Relaxed structures: Pnma Pt3Ge2(100) on F-43m BeSe(110)

3 cells of Pt3Ge2(100) on 8 of BeSe(110), with [010] along [1-10]; the film is strained by −0.1% and −3.7% in the plane and +2.8% along its normal. The learned potential PET-MAD placed the film on the substrate, for up to three pairs of terminations. DFT then relaxed up to 6 Å on each side of the interface, with the rest of the substrate held and the rest of the film rigid, and the same atoms of each slab alone.

The interface (80 Be, 48 Ge, 72 Pt and 80 Se atoms), relaxed in r2SCAN+rVV10:
280
Lattice="7.291 0 0 0 20.622 0 0 0 43.2" pbc="T T F"
Se 0.002 1.208 6.948
Se 3.648 1.208 6.948
Se 0.002 6.363 6.948
Se 3.648 6.363 6.948
Se 0.002 11.519 6.948
Se 3.648 11.519 6.948
Se 0.002 16.674 6.948
Se 3.648 16.674 6.948
Be 1.825 2.209 7.496
Be 5.47 2.209 7.496
Be 1.825 7.365 7.496
Be 5.47 7.365 7.496
Be 1.825 12.52 7.496
Be 5.47 12.52 7.496
Be 1.825 17.676 7.496
Be 5.47 17.676 7.496
Be 0.003 0.011 8.826
Be 3.648 0.011 8.826
Be 0.003 5.167 8.826
Be 3.648 5.167 8.826
Be 0.003 10.322 8.826
Be 3.648 10.322 8.826
Be 0.003 15.478 8.826
Be 3.648 15.478 8.826
Se 1.824 3.871 8.888
Se 5.47 3.871 8.888
Se 1.824 9.027 8.888
Se 5.47 9.027 8.888
Se 1.824 14.182 8.888
Se 5.47 14.182 8.888
Se 1.824 19.338 8.888
Se 5.47 19.338 8.888
Se 0.001 1.28 10.695
Se 3.646 1.28 10.695
Be 1.824 2.573 10.717
Be 5.47 2.573 10.717
Se 0.001 6.436 10.695
Se 3.646 6.436 10.695
Be 1.824 7.729 10.717
Be 5.47 7.729 10.717
Se 0.001 11.591 10.695
Se 3.646 11.591 10.695
Be 1.824 12.884 10.717
Be 5.47 12.884 10.717
Se 0.001 16.747 10.695
Se 3.646 16.747 10.695
Be 1.824 18.04 10.717
Be 5.47 18.04 10.717
Be 0 0 12.517
Be 3.646 0 12.517
Se 1.823 3.867 12.517
Se 5.468 3.867 12.517
Be 0 5.155 12.517
Be 3.646 5.155 12.517
Se 1.823 9.022 12.517
Se 5.468 9.022 12.517
Be 0 10.311 12.517
Be 3.646 10.311 12.517
Se 1.823 14.178 12.517
Se 5.468 14.178 12.517
Be 0 15.466 12.517
Be 3.646 15.466 12.517
Se 1.823 19.333 12.517
Se 5.468 19.333 12.517
Se 0 1.289 14.34
Se 3.646 1.289 14.34
Be 1.823 2.578 14.34
Be 5.468 2.578 14.34
Se 0 6.444 14.34
Se 3.646 6.444 14.34
Be 1.823 7.733 14.34
Be 5.468 7.733 14.34
Se 0 11.6 14.34
Se 3.646 11.6 14.34
Be 1.823 12.889 14.34
Be 5.468 12.889 14.34
Se 0 16.755 14.34
Se 3.646 16.755 14.34
Be 1.823 18.044 14.34
Be 5.468 18.044 14.34
Be 0 0 16.162
Be 3.646 0 16.162
Se 1.823 3.867 16.162
Se 5.468 3.867 16.162
Be 0 5.155 16.162
Be 3.646 5.155 16.162
Se 1.823 9.022 16.162
Se 5.468 9.022 16.162
Be 0 10.311 16.162
Be 3.646 10.311 16.162
Se 1.823 14.178 16.162
Se 5.468 14.178 16.162
Be 0 15.466 16.162
Be 3.646 15.466 16.162
Se 1.823 19.333 16.162
Se 5.468 19.333 16.162
Se 0 1.289 17.985
Se 3.646 1.289 17.985
Be 1.823 2.578 17.985
Be 5.468 2.578 17.985
Se 0 6.444 17.985
Se 3.646 6.444 17.985
Be 1.823 7.733 17.985
Be 5.468 7.733 17.985
Se 0 11.6 17.985
Se 3.646 11.6 17.985
Be 1.823 12.889 17.985
Be 5.468 12.889 17.985
Se 0 16.755 17.985
Se 3.646 16.755 17.985
Be 1.823 18.044 17.985
Be 5.468 18.044 17.985
Be 0.013 0.057 19.842
Se 1.822 3.803 19.842
Se 5.463 3.814 19.817
Be 0.005 5.1 19.774
Be 3.632 5.101 19.783
Se 1.826 9.077 19.783
Se 5.463 9.104 19.757
Be 0.016 10.368 19.85
Se 1.822 14.114 19.841
Se 5.464 14.124 19.812
Be 0.005 15.41 19.773
Be 3.632 15.411 19.781
Se 1.824 19.392 19.775
Se 5.462 19.417 19.751
Be 3.63 0.061 19.858
Be 3.63 10.373 19.863
Be 5.444 7.676 21.37
Be 5.441 17.988 21.361
Se 3.623 6.47 21.532
Se 7.281 6.484 21.487
Be 1.797 7.734 21.506
Se 3.622 16.784 21.522
Se 7.279 16.8 21.482
Be 1.796 18.045 21.489
Be 5.472 2.521 21.67
Be 5.476 12.829 21.664
Se 0.01 1.241 21.769
Se 3.643 1.229 21.821
Be 1.835 2.593 21.77
Se 3.646 11.542 21.827
Se 0.015 11.552 21.781
Be 1.838 12.912 21.774
Se 5.529 4.012 23.316
Se 5.527 14.337 23.286
Se 1.866 4.152 23.445
Be 3.823 5.353 23.443
Be 7.268 5.437 23.439
Se 5.487 8.614 23.41
Se 1.871 14.495 23.43
Be 7.261 15.755 23.437
Se 5.468 18.916 23.405
Se 1.871 8.754 23.525
Be 7.242 10.061 23.495
Be 3.844 15.71 23.464
Se 1.866 19.047 23.512
Be 7.238 20.363 23.465
Be 3.734 10.048 23.583
Be 3.718 20.348 23.564
Pt 5.487 6.627 25.015
Pt 5.405 16.939 25.004
Pt 5.467 0.01 25.238
Pt 0.963 6.673 25.244
Pt 5.435 10.307 25.265
Pt 0.884 16.974 25.288
Pt 5.603 2.971 25.548
Pt 1.209 13.285 25.504
Pt 5.597 13.257 25.488
Pt 1.009 20.515 25.491
Pt 1.192 3 25.559
Pt 0.965 10.167 25.559
Ge 3.316 6.63 26.079
Ge 3.264 16.934 26.134
Ge 7.039 4.885 26.447
Ge 3.328 10.08 26.434
Ge 3.413 13.492 26.376
Ge 7.032 15.134 26.445
Ge 3.347 20.408 26.383
Ge 3.404 3.186 26.452
Ge 6.958 8.316 26.527
Ge 6.957 18.714 26.52
Ge 7.034 1.465 26.77
Ge 7.034 11.823 26.763
Pt 4.805 15.438 27.422
Pt 4.79 5.146 27.451
Pt 4.755 18.576 27.536
Pt 2.008 5.044 27.562
Pt 1.998 8.242 27.572
Pt 4.76 8.248 27.568
Pt 1.978 15.266 27.57
Pt 1.991 18.596 27.55
Pt 2.035 1.435 27.748
Pt 4.784 1.409 27.731
Pt 4.779 11.745 27.721
Pt 2.046 11.793 27.738
Pt 7.025 5.079 29.142
Pt 7.035 8.057 29.191
Pt 7.014 14.943 29.188
Pt 7.036 18.847 29.171
Pt 7.054 1.192 29.293
Pt 7.059 11.966 29.268
Ge 1.371 3.203 29.548
Ge 1.354 16.886 29.496
Ge 5.442 16.899 29.479
Ge 5.444 3.175 29.563
Ge 1.368 9.986 29.551
Ge 5.436 9.992 29.566
Ge 1.781 6.579 29.666
Ge 5.007 6.579 29.66
Ge 1.79 13.522 29.679
Ge 5.008 13.482 29.686
Ge 1.8 20.308 29.695
Ge 4.999 20.308 29.687
Pt 3.422 4.643 29.961
Pt 3.404 8.508 30.021
Pt 3.404 11.474 30.046
Pt 3.432 15.431 29.956
Pt 3.395 18.347 29.991
Pt 3.412 1.658 30.071
Pt 1.171 1.465 31.614
Pt 5.652 1.468 31.628
Pt 5.645 4.846 31.591
Pt 1.162 4.852 31.595
Pt 1.171 8.339 31.614
Pt 5.652 8.342 31.628
Pt 1.162 11.726 31.595
Pt 5.645 11.72 31.591
Pt 1.171 15.213 31.614
Pt 5.652 15.216 31.628
Pt 1.162 18.6 31.595
Pt 5.645 18.594 31.591
Ge 3.404 4.857 32.648
Ge 3.404 11.731 32.648
Ge 3.404 18.605 32.648
Ge 3.408 1.449 32.711
Ge 3.408 8.323 32.711
Ge 3.408 15.197 32.711
Ge 7.053 6.581 32.849
Ge 7.053 13.455 32.849
Ge 7.053 20.329 32.849
Ge 7.055 3.168 32.906
Ge 7.055 10.043 32.906
Ge 7.055 16.916 32.906
Pt 1.976 3.181 33.918
Pt 4.843 3.18 33.923
Pt 1.974 6.573 33.897
Pt 4.841 6.566 33.895
Pt 1.976 10.055 33.918
Pt 4.843 10.054 33.923
Pt 1.974 13.447 33.897
Pt 4.841 13.44 33.895
Pt 1.976 16.929 33.918
Pt 4.843 16.928 33.923
Pt 1.974 20.321 33.897
Pt 4.841 20.314 33.895
Pt 7.054 3.446 35.618
Pt 7.055 6.292 35.593
Pt 7.054 10.32 35.618
Pt 7.055 13.166 35.593
Pt 7.054 17.194 35.618
Pt 7.055 20.04 35.593
Ge 1.331 1.428 35.821
Ge 5.488 1.427 35.813
Ge 1.331 8.302 35.821
Ge 5.488 8.3 35.813
Ge 1.331 15.176 35.821
Ge 5.488 15.175 35.813
Ge 1.869 4.869 35.993
Ge 4.953 4.873 35.991
Ge 1.869 11.743 35.993
Ge 4.953 11.747 35.991
Ge 1.869 18.617 35.993
Ge 4.953 18.621 35.991
Pt 3.407 0.012 36.242
Pt 3.407 6.886 36.242
Pt 3.407 13.76 36.242
Pt 3.409 2.844 36.251
Pt 3.409 9.718 36.251
Pt 3.409 16.592 36.251

The strained slab of Pnma Pt3Ge2(100) alone (48 Ge and 72 Pt atoms), relaxed in r2SCAN+rVV10:
120
Lattice="7.291 0 0 0 20.622 0 0 0 24" pbc="T T F"
Pt 1.12 6.626 6.651
Pt 5.692 6.62 6.65
Pt 1.12 13.499 6.651
Pt 5.692 13.493 6.65
Pt 1.12 20.374 6.651
Pt 5.692 20.368 6.65
Pt 1.135 3.149 6.784
Pt 5.678 3.153 6.783
Pt 1.135 10.022 6.784
Pt 5.678 10.027 6.783
Pt 1.135 16.897 6.784
Pt 5.678 16.901 6.783
Ge 3.406 6.61 7.258
Ge 3.406 13.484 7.259
Ge 3.406 20.358 7.258
Ge 3.406 3.159 7.564
Ge 3.406 10.033 7.564
Ge 3.406 16.907 7.564
Ge 7.054 4.921 7.724
Ge 7.054 11.795 7.724
Ge 7.054 18.669 7.724
Ge 7.049 1.412 7.769
Ge 7.049 8.286 7.769
Ge 7.049 15.16 7.769
Pt 2.049 1.364 8.846
Pt 4.758 1.36 8.841
Pt 2.057 4.974 8.814
Pt 4.759 4.974 8.818
Pt 2.049 8.238 8.846
Pt 4.758 8.234 8.841
Pt 2.057 11.848 8.814
Pt 4.759 11.848 8.818
Pt 2.049 15.112 8.845
Pt 4.758 15.108 8.841
Pt 2.057 18.723 8.814
Pt 4.759 18.722 8.818
Pt 7.054 5.08 10.33
Pt 7.054 11.954 10.33
Pt 7.054 18.828 10.33
Pt 7.047 1.233 10.371
Pt 7.048 8.107 10.371
Pt 7.047 14.981 10.371
Ge 1.397 3.16 10.67
Ge 5.415 3.164 10.668
Ge 1.397 10.034 10.67
Ge 5.415 10.038 10.668
Ge 1.397 16.908 10.67
Ge 5.415 16.912 10.668
Ge 1.793 6.6 10.859
Ge 5.021 6.597 10.863
Ge 1.793 13.475 10.859
Ge 5.021 13.471 10.863
Ge 1.793 20.348 10.859
Ge 5.021 20.345 10.863
Pt 3.412 1.679 11.228
Pt 3.403 4.641 11.2
Pt 3.412 8.553 11.228
Pt 3.403 11.515 11.2
Pt 3.412 15.427 11.228
Pt 3.403 18.389 11.2
Pt 1.17 1.469 12.774
Pt 5.651 1.472 12.788
Pt 5.643 4.85 12.752
Pt 1.161 4.856 12.755
Pt 1.17 8.343 12.774
Pt 5.651 8.346 12.788
Pt 1.161 11.73 12.755
Pt 5.643 11.724 12.752
Pt 1.17 15.217 12.774
Pt 5.651 15.22 12.788
Pt 1.161 18.604 12.755
Pt 5.643 18.598 12.752
Ge 3.403 4.861 13.808
Ge 3.403 11.735 13.808
Ge 3.403 18.609 13.808
Ge 3.407 1.454 13.871
Ge 3.407 8.328 13.871
Ge 3.407 15.201 13.871
Ge 7.051 6.585 14.009
Ge 7.051 13.459 14.009
Ge 7.051 20.333 14.009
Ge 7.054 3.173 14.066
Ge 7.054 10.047 14.066
Ge 7.054 16.921 14.066
Pt 1.974 3.185 15.078
Pt 4.841 3.184 15.083
Pt 1.973 6.577 15.057
Pt 4.839 6.57 15.056
Pt 1.974 10.059 15.078
Pt 4.841 10.058 15.083
Pt 4.839 13.444 15.056
Pt 1.973 13.451 15.057
Pt 1.974 16.933 15.078
Pt 4.841 16.932 15.083
Pt 1.973 20.326 15.057
Pt 4.839 20.318 15.056
Pt 7.053 3.451 16.779
Pt 7.053 6.297 16.753
Pt 7.053 10.325 16.779
Pt 7.053 13.171 16.753
Pt 7.053 17.199 16.779
Pt 7.053 20.045 16.753
Ge 1.329 1.433 16.982
Ge 5.487 1.431 16.973
Ge 1.329 8.307 16.982
Ge 5.487 8.305 16.973
Ge 1.329 15.181 16.982
Ge 5.487 15.179 16.973
Ge 1.868 4.873 17.153
Ge 4.952 4.877 17.151
Ge 1.868 11.747 17.153
Ge 4.952 11.751 17.151
Ge 1.868 18.621 17.153
Ge 4.952 18.625 17.151
Pt 3.406 0.017 17.402
Pt 3.407 2.848 17.411
Pt 3.406 6.891 17.402
Pt 3.407 9.722 17.411
Pt 3.406 13.765 17.402
Pt 3.407 16.596 17.411

The interface (80 Be, 48 Ge, 72 Pt and 80 Se atoms), relaxed in r2SCAN+rVV10:
280
Lattice="7.291 0 0 0 20.622 0 0 0 43.2" pbc="T T F"
Se 0.002 1.208 6.84
Se 3.648 1.208 6.84
Se 0.002 6.363 6.84
Se 3.648 6.363 6.84
Se 0.002 11.519 6.84
Se 3.648 11.519 6.84
Se 0.002 16.674 6.84
Se 3.648 16.674 6.84
Be 1.825 2.209 7.388
Be 5.47 2.209 7.388
Be 1.825 7.365 7.388
Be 5.47 7.365 7.388
Be 1.825 12.52 7.388
Be 5.47 12.52 7.388
Be 1.825 17.676 7.388
Be 5.47 17.676 7.388
Be 0.003 0.011 8.718
Be 3.648 0.011 8.718
Be 0.003 5.167 8.718
Be 3.648 5.167 8.718
Be 0.003 10.322 8.718
Be 3.648 10.322 8.718
Be 0.003 15.478 8.718
Be 3.648 15.478 8.718
Se 1.824 3.871 8.78
Se 5.47 3.871 8.78
Se 1.824 9.027 8.78
Se 5.47 9.027 8.78
Se 1.824 14.182 8.78
Se 5.47 14.182 8.78
Se 1.824 19.338 8.78
Se 5.47 19.338 8.78
Se 0.001 1.28 10.587
Se 3.646 1.28 10.587
Be 1.824 2.573 10.609
Be 5.47 2.573 10.609
Se 0.001 6.436 10.587
Se 3.646 6.436 10.587
Be 1.824 7.729 10.609
Be 5.47 7.729 10.609
Se 0.001 11.591 10.587
Se 3.646 11.591 10.587
Be 1.824 12.884 10.609
Be 5.47 12.884 10.609
Se 0.001 16.747 10.587
Se 3.646 16.747 10.587
Be 1.824 18.04 10.609
Be 5.47 18.04 10.609
Be 0 0 12.408
Be 3.646 0 12.408
Se 1.823 3.867 12.408
Se 5.468 3.867 12.408
Be 0 5.155 12.408
Be 3.646 5.155 12.408
Se 1.823 9.022 12.408
Se 5.468 9.022 12.408
Be 0 10.311 12.408
Be 3.646 10.311 12.408
Se 1.823 14.178 12.408
Se 5.468 14.178 12.408
Be 0 15.466 12.408
Be 3.646 15.466 12.408
Se 1.823 19.333 12.408
Se 5.468 19.333 12.408
Se 0 1.289 14.231
Se 3.646 1.289 14.231
Be 1.823 2.578 14.231
Be 5.468 2.578 14.231
Se 0 6.444 14.231
Se 3.646 6.444 14.231
Be 1.823 7.733 14.231
Be 5.468 7.733 14.231
Se 0 11.6 14.231
Se 3.646 11.6 14.231
Be 1.823 12.889 14.231
Be 5.468 12.889 14.231
Se 0 16.755 14.231
Se 3.646 16.755 14.231
Be 1.823 18.044 14.231
Be 5.468 18.044 14.231
Be 0 0 16.054
Be 3.646 0 16.054
Se 1.823 3.867 16.054
Se 5.468 3.867 16.054
Be 0 5.155 16.054
Be 3.646 5.155 16.054
Se 1.823 9.022 16.054
Se 5.468 9.022 16.054
Be 0 10.311 16.054
Be 3.646 10.311 16.054
Se 1.823 14.178 16.054
Se 5.468 14.178 16.054
Be 0 15.466 16.054
Be 3.646 15.466 16.054
Se 1.823 19.333 16.054
Se 5.468 19.333 16.054
Se 0 1.289 17.877
Se 3.646 1.289 17.877
Be 1.823 2.578 17.877
Be 5.468 2.578 17.877
Se 0 6.444 17.877
Se 3.646 6.444 17.877
Be 1.823 7.733 17.877
Be 5.468 7.733 17.877
Se 0 11.6 17.877
Se 3.646 11.6 17.877
Be 1.823 12.889 17.877
Be 5.468 12.889 17.877
Se 0 16.755 17.877
Se 3.646 16.755 17.877
Be 1.823 18.044 17.877
Be 5.468 18.044 17.877
Se 1.819 3.876 19.71
Se 5.462 3.874 19.678
Be 3.624 5.167 19.716
Be 7.29 5.151 19.681
Se 1.818 9.018 19.718
Se 5.461 9.018 19.682
Be 0.005 10.311 19.668
Be 3.644 10.32 19.702
Se 1.84 14.196 19.684
Se 5.473 14.205 19.659
Be 0.015 15.472 19.719
Be 3.651 15.479 19.707
Se 1.826 19.313 19.687
Se 5.477 19.323 19.691
Be 0.022 20.611 19.709
Be 3.638 20.605 19.701
Be 5.469 2.478 21.414
Se 0.029 11.717 21.41
Se 0.054 1.306 21.536
Se 3.623 1.308 21.519
Se 7.247 6.457 21.527
Be 5.377 7.67 21.456
Se 3.671 11.645 21.494
Be 1.881 12.934 21.513
Be 5.467 12.929 21.455
Be 5.469 17.927 21.458
Be 1.809 17.975 21.473
Be 1.825 2.612 21.556
Se 3.571 6.442 21.571
Be 1.784 7.739 21.561
Se 0.01 16.701 21.581
Se 3.641 16.72 21.559
Be 0.015 10.203 22.866
Be 7.224 4.908 23.041
Se 5.381 3.783 23.141
Se 5.524 9.091 23.14
Se 5.592 19.434 23.054
Se 1.915 19.292 23.249
Be 3.716 20.489 23.189
Se 1.798 9.178 23.339
Be 3.71 10.336 23.257
Se 5.534 14.142 23.264
Be 0.168 20.564 23.313
Se 1.764 3.872 23.437
Se 1.901 14.143 23.358
Be 3.757 5.247 23.486
Be 0.17 15.493 23.544
Be 3.836 15.543 23.505
Pt 4.721 19.741 25.34
Pt 4.692 9.947 25.377
Pt 4.925 12.897 25.397
Pt 4.685 16.742 25.415
Pt 4.837 3.098 25.479
Pt 4.662 5.986 25.465
Ge 3.163 1.101 25.728
Pt 0.778 16.309 25.685
Pt 0.92 20.424 25.662
Ge 6.303 1.201 25.834
Pt 1.22 2.754 25.8
Pt 1.247 13.39 25.821
Ge 3.204 7.874 25.936
Ge 6.305 7.875 25.947
Pt 1.111 9.387 25.908
Ge 6.885 11.438 25.87
Ge 2.634 18.052 25.871
Ge 2.858 11.493 25.999
Ge 6.71 18.301 26.017
Ge 3.012 15.136 26.149
Ge 6.778 4.63 26.22
Ge 6.233 14.82 26.175
Ge 2.792 4.64 26.319
Pt 1.119 6.544 26.428
Pt 3.141 19.938 27.543
Pt 6.257 9.739 27.735
Pt 3.34 2.714 27.795
Pt 6.329 2.769 27.83
Pt 3.306 9.71 27.774
Pt 6.362 12.985 27.81
Pt 3.409 13.188 27.808
Pt 6.159 20.063 27.777
Pt 6.159 16.67 27.943
Pt 6.13 6.311 28.026
Pt 3.359 6.376 28.09
Pt 3.252 16.704 28.053
Ge 1.092 20.061 28.84
Ge 1.182 2.763 28.941
Ge 1.129 9.727 28.874
Ge 1.204 13.161 28.934
Ge 1.062 16.619 29.014
Ge 4.775 1.088 29.093
Ge 4.767 4.449 29.108
Ge 1.101 6.298 29.076
Ge 4.784 11.405 29.065
Ge 4.78 14.909 29.135
Ge 4.744 18.405 29.105
Ge 4.787 8.143 29.182
Pt 2.562 1.028 30.117
Pt 2.522 4.485 30.145
Pt 7.029 4.473 30.142
Pt 2.545 11.42 30.09
Pt 7.029 11.412 30.12
Pt 7.011 18.412 30.136
Pt 7.017 1.101 30.153
Pt 2.52 8.1 30.21
Pt 7.028 8.084 30.188
Pt 7.024 14.816 30.151
Pt 2.531 14.861 30.195
Pt 2.506 18.444 30.151
Pt 4.771 4.35 31.701
Pt 4.771 11.224 31.701
Pt 4.771 18.098 31.701
Pt 4.778 1.361 31.777
Pt 4.778 8.235 31.777
Pt 4.778 15.109 31.777
Ge 3.148 6.307 32.072
Ge 6.401 6.304 32.07
Ge 3.148 13.181 32.072
Ge 6.401 13.178 32.07
Ge 3.148 20.055 32.072
Ge 6.401 20.052 32.07
Ge 2.77 2.839 32.274
Ge 6.784 2.844 32.259
Ge 2.77 9.713 32.274
Ge 6.784 9.718 32.259
Ge 2.77 16.587 32.274
Ge 6.784 16.592 32.259
Pt 1.124 0.934 32.649
Pt 1.131 4.771 32.558
Pt 1.124 7.808 32.649
Pt 1.131 11.645 32.558
Pt 1.124 14.682 32.649
Pt 1.131 18.519 32.558
Pt 3.419 4.687 34.076
Pt 6.129 4.683 34.071
Pt 3.419 11.561 34.076
Pt 6.129 11.557 34.071
Pt 3.419 18.435 34.076
Pt 6.129 18.431 34.071
Pt 3.384 1.054 34.195
Pt 6.155 1.053 34.197
Pt 3.384 7.928 34.195
Pt 6.155 7.927 34.197
Pt 3.384 14.803 34.195
Pt 6.155 14.801 34.197
Ge 1.131 4.593 35.111
Ge 1.131 11.467 35.111
Ge 1.131 18.341 35.111
Ge 1.128 1.101 35.406
Ge 4.775 2.877 35.393
Ge 1.128 7.975 35.406
Ge 4.775 9.751 35.393
Ge 1.128 14.849 35.406
Ge 4.775 16.625 35.393
Ge 4.775 6.285 35.634
Ge 4.775 13.159 35.634
Ge 4.775 20.033 35.634
Pt 2.523 2.957 36.231
Pt 7.028 2.957 36.223
Pt 2.523 9.831 36.231
Pt 7.028 9.831 36.223
Pt 2.523 16.705 36.231
Pt 7.028 16.705 36.223
Pt 2.501 6.159 36.367
Pt 7.051 6.156 36.362
Pt 2.501 13.033 36.367
Pt 7.051 13.03 36.362
Pt 2.501 19.907 36.367
Pt 7.051 19.904 36.362

The strained slab of Pnma Pt3Ge2(100) alone (48 Ge and 72 Pt atoms), relaxed in r2SCAN+rVV10:
120
Lattice="7.291 0 0 0 20.622 0 0 0 24" pbc="T T F"
Pt 4.798 3.112 6.616
Pt 4.799 6.026 6.616
Pt 4.798 9.986 6.616
Pt 4.799 12.9 6.616
Pt 4.798 16.86 6.616
Pt 4.799 19.774 6.616
Ge 3.231 1.135 6.872
Ge 6.365 1.135 6.877
Ge 3.231 8.009 6.872
Ge 6.365 8.009 6.877
Ge 3.231 14.883 6.872
Ge 6.365 14.883 6.877
Ge 2.74 4.577 7.012
Ge 6.857 4.577 7.01
Ge 2.74 11.451 7.012
Ge 6.857 11.451 7.01
Ge 2.74 18.325 7.012
Ge 6.857 18.326 7.01
Pt 1.152 2.568 7.243
Pt 1.152 9.442 7.243
Pt 1.152 16.316 7.243
Pt 1.153 6.567 7.265
Pt 1.153 13.441 7.265
Pt 1.153 20.315 7.265
Pt 3.359 2.84 8.943
Pt 6.237 2.842 8.943
Pt 3.359 9.713 8.943
Pt 6.237 9.716 8.943
Pt 3.359 16.587 8.943
Pt 6.237 16.59 8.943
Pt 3.374 6.322 8.956
Pt 6.223 6.32 8.956
Pt 3.374 13.196 8.956
Pt 6.223 13.194 8.956
Pt 3.374 20.07 8.956
Pt 6.223 20.068 8.956
Ge 1.152 2.847 9.973
Ge 1.153 6.321 9.991
Ge 1.152 9.721 9.973
Ge 1.153 13.195 9.991
Ge 1.152 16.595 9.973
Ge 1.153 20.069 9.991
Ge 4.798 1.165 10.21
Ge 4.796 4.553 10.154
Ge 4.798 8.039 10.21
Ge 4.796 11.427 10.154
Ge 4.798 14.913 10.21
Ge 4.796 18.301 10.154
Pt 2.543 1.157 11.246
Pt 7.054 1.154 11.241
Pt 2.534 4.575 11.191
Pt 7.057 4.577 11.193
Pt 2.543 8.031 11.246
Pt 7.054 8.028 11.241
Pt 2.534 11.449 11.191
Pt 7.057 11.451 11.193
Pt 2.543 14.905 11.246
Pt 7.054 14.902 11.241
Pt 2.534 18.323 11.191
Pt 7.057 18.325 11.193
Pt 4.793 4.345 12.749
Pt 4.793 11.219 12.749
Pt 4.793 18.093 12.749
Pt 4.8 1.356 12.825
Pt 4.8 8.23 12.825
Pt 4.8 15.104 12.825
Ge 3.17 6.302 13.12
Ge 6.423 6.299 13.118
Ge 3.17 13.176 13.12
Ge 6.423 13.173 13.118
Ge 3.17 20.05 13.12
Ge 6.423 20.047 13.118
Ge 2.792 2.834 13.322
Ge 6.806 2.839 13.307
Ge 2.792 9.708 13.322
Ge 6.806 9.713 13.307
Ge 2.792 16.582 13.322
Ge 6.806 16.587 13.307
Pt 1.153 4.766 13.606
Pt 1.153 11.64 13.606
Pt 1.153 18.514 13.606
Pt 1.145 0.929 13.697
Pt 1.145 7.803 13.697
Pt 1.145 14.677 13.697
Pt 3.441 4.682 15.124
Pt 6.151 4.678 15.119
Pt 3.441 11.556 15.124
Pt 6.151 11.552 15.119
Pt 3.441 18.43 15.124
Pt 6.151 18.425 15.119
Pt 3.406 1.049 15.243
Pt 6.177 1.048 15.245
Pt 3.406 7.923 15.243
Pt 6.177 7.921 15.245
Pt 3.406 14.797 15.243
Pt 6.177 14.796 15.245
Ge 1.152 4.588 16.158
Ge 1.152 11.462 16.158
Ge 1.152 18.336 16.158
Ge 4.796 2.872 16.441
Ge 4.796 9.746 16.441
Ge 4.796 16.62 16.441
Ge 1.149 1.095 16.454
Ge 1.149 7.97 16.454
Ge 1.149 14.844 16.454
Ge 4.797 6.279 16.682
Ge 4.797 13.153 16.682
Ge 4.797 20.027 16.682
Pt 2.545 2.951 17.279
Pt 7.05 2.952 17.271
Pt 2.545 9.825 17.279
Pt 7.05 9.826 17.271
Pt 2.545 16.7 17.279
Pt 7.05 16.7 17.271
Pt 2.522 6.154 17.415
Pt 7.073 6.151 17.41
Pt 2.522 13.028 17.415
Pt 7.073 13.025 17.41
Pt 2.522 19.902 17.415
Pt 7.073 19.899 17.41
